Relaxed crystal structures

BaMg3SiN4 (P-1), relaxed in r2SCAN:
{"group": "P-1", "cell": {"a": 6.842, "b": 6.262, "c": 6.139, "alpha": 85.22, "beta": 72.73, "gamma": 73.97}, "sites": [["Ba", "1a", 0, 0, 0], ["Ba", "1d", 0.5, 0, 0], ["Si", "2i", 0.8239, 0.5454, 0.1624], ["Mg", "2i", 0.3128, 0.5555, 0.1855], ["Mg", "2i", 0.9162, 0.8178, 0.5404], ["Mg", "2i", 0.4248, 0.7693, 0.5179], ["N", "2i", 0.9083, 0.6163, 0.8542], ["N", "2i", 0.6351, 0.3986, 0.1777], ["N", "2i", 0.7296, 0.7731, 0.3407], ["N", "2i", 0.2085, 0.8516, 0.344]]}

MgBeSiC2 (P3m1), relaxed in r2SCAN:
{"group": "P3m1", "cell": {"a": 3.133, "c": 5.579}, "sites": [["Mg", "1a", 0, 0, 0], ["C", "1b", "1/3", "2/3", 0.3059], ["Si", "1c", "2/3", "1/3", 0.4172], ["Be", "1b", "1/3", "2/3", 0.696], ["C", "1c", "2/3", "1/3", 0.75]]}

MgBe5SiC4 (R3m), relaxed in r2SCAN:
{"group": "R3m", "cell": {"a": 3.116, "c": 32.521}, "sites": [["Mg", "3a", 0, 0, 0], ["C", "3a", 0, 0, 0.3993], ["Si", "3a", 0, 0, 0.7455], ["Be", "3a", 0, 0, 0.4601], ["C", "3a", 0, 0, 0.8067], ["Be", "3a", 0, 0, 0.1647], ["Be", "3a", 0, 0, 0.873], ["C", "3a", 0, 0, 0.2189], ["Be", "3a", 0, 0, 0.5773], ["Be", "3a", 0, 0, 0.2833], ["C", "3a", 0, 0, 0.6306]]}

MgBe3SiC3 (R3m), relaxed in r2SCAN:
{"group": "R3m", "cell": {"a": 3.126, "c": 24.78}, "sites": [["Mg", "3a", 0, 0, 0], ["C", "3a", 0, 0, 0.7468], ["Si", "3a", 0, 0, 0.4332], ["Be", "3a", 0, 0, 0.8301], ["C", "3a", 0, 0, 0.5113], ["Be", "3a", 0, 0, 0.2137], ["Be", "3a", 0, 0, 0.6014], ["C", "3a", 0, 0, 0.283]]}

MgBe3SiC3 (P21/m), relaxed in r2SCAN:
{"group": "P2_1/m", "cell": {"a": 5.404, "b": 3.105, "c": 8.295, "beta": 102.83}, "sites": [["Mg", "2e", 0.7668, 0.75, 0.4947], ["Si", "2e", 0.3282, 0.75, 0.2521], ["Be", "2e", 0.8444, 0.25, 0.2583], ["Be", "2e", 0.928, 0.75, 0.0794], ["Be", "2e", 0.4578, 0.25, 0.0789], ["C", "2e", 0.2563, 0.75, 0.0111], ["C", "2e", 0.0191, 0.75, 0.3074], ["C", "2e", 0.5221, 0.25, 0.3083]]}

MgBe5SiC4 (P-42m), relaxed in r2SCAN:
{"group": "P-42m", "cell": {"a": 4.561, "c": 4.46}, "sites": [["Mg", "1a", 0, 0, 0], ["Si", "1d", 0.5, 0.5, 0], ["Be", "1c", 0, 0, 0.5], ["Be", "2e", 0.5, 0, 0], ["Be", "2f", 0.5, 0, 0.5], ["C", "4n", 0.2589, 0.2589, 0.2473]]}

Be6SiC4 (P-42m), relaxed in r2SCAN:
{"group": "P-42m", "cell": {"a": 4.38, "c": 4.3}, "sites": [["Be", "1a", 0, 0, 0], ["Si", "1d", 0.5, 0.5, 0], ["Be", "1c", 0, 0, 0.5], ["Be", "2e", 0.5, 0, 0], ["Be", "2f", 0.5, 0, 0.5], ["C", "4n", 0.2442, 0.2442, 0.2378]]}
